Relaxed structures: I4/m Zr5Te4(110) on I41md TaP(101)

2 cells of Zr5Te4(110) on 3 of TaP(101), with [001] along [1-3-1]; the film is strained by +3.9% and −4.2% in the plane and +0.5% along its normal. The learned potential PET-MAD placed the film on the substrate, for up to three pairs of terminations. DFT then relaxed up to 6 Å on each side of the interface, with the rest of the substrate held and the rest of the film rigid, and the same atoms of each slab alone.

The interface (24 P, 24 Ta, 16 Te and 20 Zr atoms), relaxed in r2SCAN+rVV10:
84
Lattice="-4.9765 -5.9123 0 4.9765 -5.9123 0 0 0 40.32" pbc="T T F"
P -3.33 -4.138 6.792
P -0.012 -4.138 6.792
P 3.305 -4.138 6.792
Ta -3.317 -6.183 8.025
Ta 0.001 -6.183 8.025
Ta 3.318 -6.183 8.025
Ta 0 -9.549 8.647
Ta -1.659 -3.637 8.647
Ta 1.659 -3.637 8.647
P -1.658 -7.679 9.126
P 1.659 -7.679 9.126
P 0 -1.767 9.126
P -3.319 -4.939 10.058
P -0.001 -4.939 10.058
P 3.317 -4.939 10.058
Ta -3.317 -7.256 11.055
Ta 0.001 -7.256 11.055
Ta 3.319 -7.256 11.055
Ta 0.001 -10.424 11.874
Ta -1.658 -4.511 11.874
Ta 1.659 -4.511 11.874
P -1.659 -8.611 12.385
P 1.659 -8.611 12.385
P 0 -2.698 12.385
P -3.318 -5.887 13.181
P 0 -5.887 13.181
P 3.318 -5.887 13.181
Ta -0.001 -8.177 14.25
Ta -1.659 -2.26 14.257
Ta 1.659 -2.256 14.251
Ta -1.653 -5.457 15.04
Ta 1.663 -5.459 15.049
Ta -0.007 -11.378 15.056
P -1.663 -9.55 15.566
P 1.654 -9.556 15.571
P 0.014 -3.634 15.565
P -3.312 -6.842 16.391
P -0.001 -6.842 16.372
P 3.328 -6.833 16.406
Ta -0.034 -9.114 17.424
Ta -1.668 -3.213 17.386
Ta 1.685 -3.213 17.416
Ta -1.652 -6.326 18.141
Ta 1.656 -6.459 18.189
Ta 0.028 -0.467 18.181
P 0.057 -4.592 18.624
P -3.364 -4.541 18.673
P 3.286 -4.583 18.779
Zr -1.235 -8.336 20.463
Zr 1.492 -4.884 20.801
Te 0.724 -2.074 20.771
Te -1.55 -5.459 21.004
Te 1.705 -7.783 21.48
Te -0.698 -10.789 21.892
Zr -1.017 -3.31 22.919
Zr -3.425 -6.292 23.034
Zr -0.22 -6.306 23.431
Zr 2.194 -3.292 23.392
Zr 0.524 -9.174 23.876
Zr 2.837 -6.335 23.861
Te -2.236 -4.691 25.181
Te 0.172 -1.774 25.156
Zr -1.884 -7.463 25.907
Zr 0.605 -4.507 25.907
Te 1.091 -7.344 25.982
Te 3.579 -4.388 25.982
Te -2.886 -6.656 28.541
Te -0.398 -3.7 28.541
Zr 0.083 -6.538 28.612
Zr 2.571 -3.582 28.612
Te 0.481 -9.299 29.349
Te 2.969 -6.342 29.349
Zr -2.201 -4.743 30.632
Zr 0.287 -1.787 30.632
Zr -1.524 -7.728 31.052
Zr 0.964 -4.771 31.052
Zr -0.849 -10.703 31.57
Zr 1.639 -7.747 31.57
Te -3.523 -6.133 32.854
Te -1.034 -3.176 32.854
Zr -0.625 -5.972 33.308
Zr 1.863 -3.015 33.308
Te -0.21 -8.781 33.666
Te 2.278 -5.825 33.666

The strained slab of I4/m Zr5Te4(110) alone (16 Te and 20 Zr atoms), relaxed in r2SCAN+rVV10:
36
Lattice="-4.9765 -5.9123 0 4.9765 -5.9123 0 0 0 25.92" pbc="T T F"
Te -1.575 -5.247 6.562
Te 0.913 -2.29 6.562
Zr -1.135 -8.061 6.913
Zr 1.353 -5.105 6.913
Te -0.732 -10.831 7.365
Te 1.756 -7.875 7.365
Zr -3.472 -6.258 8.658
Zr -0.984 -3.302 8.659
Zr -0.246 -6.3 9.158
Zr 2.243 -3.344 9.158
Zr 0.456 -9.269 9.577
Zr 2.944 -6.312 9.577
Te -2.264 -4.729 10.855
Te 0.224 -1.773 10.855
Zr -1.858 -7.489 11.614
Zr 0.63 -4.533 11.614
Te 1.117 -7.371 11.689
Te 3.605 -4.414 11.689
Te -2.86 -6.683 14.248
Te -0.372 -3.727 14.248
Zr 0.108 -6.565 14.32
Zr 2.597 -3.609 14.32
Te 0.507 -9.325 15.056
Te 2.995 -6.369 15.056
Zr -2.176 -4.769 16.339
Zr 0.313 -1.813 16.339
Zr -1.498 -7.754 16.759
Zr 0.99 -4.798 16.759
Zr -0.823 -10.729 17.277
Zr 1.665 -7.773 17.277
Te -3.497 -6.159 18.561
Te -1.009 -3.203 18.561
Zr -0.6 -5.998 19.015
Zr 1.889 -3.042 19.015
Te -0.185 -8.808 19.373
Te 2.304 -5.851 19.373

The interface (24 P, 24 Ta, 16 Te and 20 Zr atoms), relaxed in r2SCAN+rVV10:
84
Lattice="-4.9765 -5.9123 0 4.9765 -5.9123 0 0 0 40.32" pbc="T T F"
Ta -3.321 -5.976 6.953
Ta -0.003 -5.976 6.953
Ta 3.314 -5.976 6.953
Ta 0 -9.58 7.63
Ta -1.659 -3.668 7.63
Ta 1.659 -3.668 7.63
P -1.659 -7.64 7.905
P 1.659 -7.64 7.905
P 0 -1.728 7.905
P -3.318 -4.875 9.024
P 0 -4.875 9.024
P 3.318 -4.875 9.024
Ta -3.317 -7.22 9.905
Ta 0.001 -7.22 9.905
Ta 3.318 -7.22 9.905
Ta 0 -10.383 10.812
Ta -1.658 -4.471 10.812
Ta 1.659 -4.471 10.812
P -1.659 -8.543 11.268
P 1.658 -8.543 11.268
P 0 -2.631 11.268
P -3.318 -5.887 12.074
P 0 -5.887 12.074
P 3.318 -5.887 12.074
Ta 0 -8.171 13.135
Ta -1.659 -2.258 13.135
Ta 1.659 -2.258 13.135
Ta 0.007 -11.364 13.943
Ta -1.664 -5.451 13.941
Ta 1.65 -5.454 13.944
P -1.662 -9.543 14.46
P 1.667 -9.542 14.484
P -0.003 -3.629 14.481
P -3.321 -6.839 15.265
P -0.025 -6.828 15.261
P 3.326 -6.822 15.258
Ta -0.011 -9.111 16.348
Ta -1.654 -3.171 16.363
Ta 1.669 -3.192 16.372
Ta -1.693 -6.383 17.118
Ta 1.647 -6.306 17.064
Ta 0.006 -0.434 17.124
P 3.33 -4.551 17.708
P -3.267 -4.518 17.703
P -0.025 -4.528 17.755
P 0.027 -7.746 18.335
P 3.233 -7.66 18.447
P 1.557 -1.87 18.42
Zr -1.535 -3.942 19.842
Zr 1.43 -7.033 20.363
Te -1.653 -6.727 20.679
Te 0.655 -9.79 20.759
Te 1.569 -4.236 21.31
Te -0.821 -1.309 21.52
Zr -1.157 -8.696 22.701
Zr -3.495 -5.786 22.731
Zr 2.119 -8.713 23.144
Zr -0.336 -5.747 23.18
Zr 2.766 -5.738 23.598
Zr 0.392 -2.856 23.594
Te 0.104 -10.289 24.878
Te -2.365 -7.344 24.945
Zr 0.515 -7.53 25.638
Zr -1.973 -4.574 25.638
Te 3.49 -7.649 25.713
Te 1.001 -4.693 25.713
Zr 2.481 -8.454 28.344
Te -0.487 -8.336 28.273
Zr -0.007 -5.498 28.344
Te -2.976 -5.38 28.273
Te 2.88 -5.694 29.08
Te 0.392 -2.738 29.08
Zr 0.197 -10.25 30.363
Zr -2.291 -7.294 30.363
Zr 0.875 -7.265 30.783
Zr -1.614 -4.309 30.783
Zr 1.55 -4.29 31.301
Zr -0.939 -1.334 31.301
Te -1.124 -8.86 32.586
Te -3.612 -5.904 32.586
Zr 1.773 -9.021 33.039
Zr -0.715 -6.065 33.039
Te 2.188 -6.212 33.397
Te -0.3 -3.256 33.397
